Relaxed crystal structures

K3Li3P2 (R-3m), relaxed in LAK:
{"group": "R-3m", "cell": {"a": 5.801, "c": 21.575}, "sites": [["K", "3a", 0, 0, 0], ["K", "6c", 0, 0, 0.3952], ["Li", "9d", 0.5, 0, 0.5], ["P", "6c", 0, 0, 0.2448]]}

K3P (P63/mmc), relaxed in LAK:
{"group": "P6_3/mmc", "cell": {"a": 5.632, "c": 9.951}, "sites": [["K", "2b", 0, 0, 0.25], ["K", "4f", "1/3", "2/3", 0.5819], ["P", "2c", "1/3", "2/3", 0.25]]}

KZn4P3 (R-3m), relaxed in LAK:
{"group": "R-3m", "cell": {"a": 4.063, "c": 34.507}, "sites": [["K", "3a", 0, 0, 0], ["Zn", "6c", 0, 0, 0.4118], ["Zn", "6c", 0, 0, 0.1965], ["P", "3b", 0, 0, 0.5], ["P", "6c", 0, 0, 0.2655]]}

K2P3 (Fmmm), relaxed in LAK:
{"group": "Fmmm", "cell": {"a": 9.316, "b": 14.247, "c": 8.606}, "sites": [["K", "8f", 0.25, 0.25, 0.25], ["K", "8g", 0.2761, 0, 0], ["P", "8h", 0, 0.152, 0], ["P", "16m", 0, 0.0755, 0.2157]]}

K2NaP (P63/mmc), relaxed in LAK:
{"group": "P6_3/mmc", "cell": {"a": 5.167, "c": 10.232}, "sites": [["Na", "2b", 0, 0, 0.25], ["K", "4f", "1/3", "2/3", 0.5862], ["P", "2c", "1/3", "2/3", 0.25]]}

K3P (P63cm), relaxed in LAK:
{"group": "P6_3cm", "cell": {"a": 9.756, "c": 9.944}, "sites": [["K", "2a", 0, 0, 0.28], ["K", "4b", "1/3", "2/3", 0.2179], ["K", "6c", 0.3073, 0, 0.572], ["K", "6c", 0.3572, 0, 0.9069], ["P", "6c", 0.3311, 0, 0.2393]]}
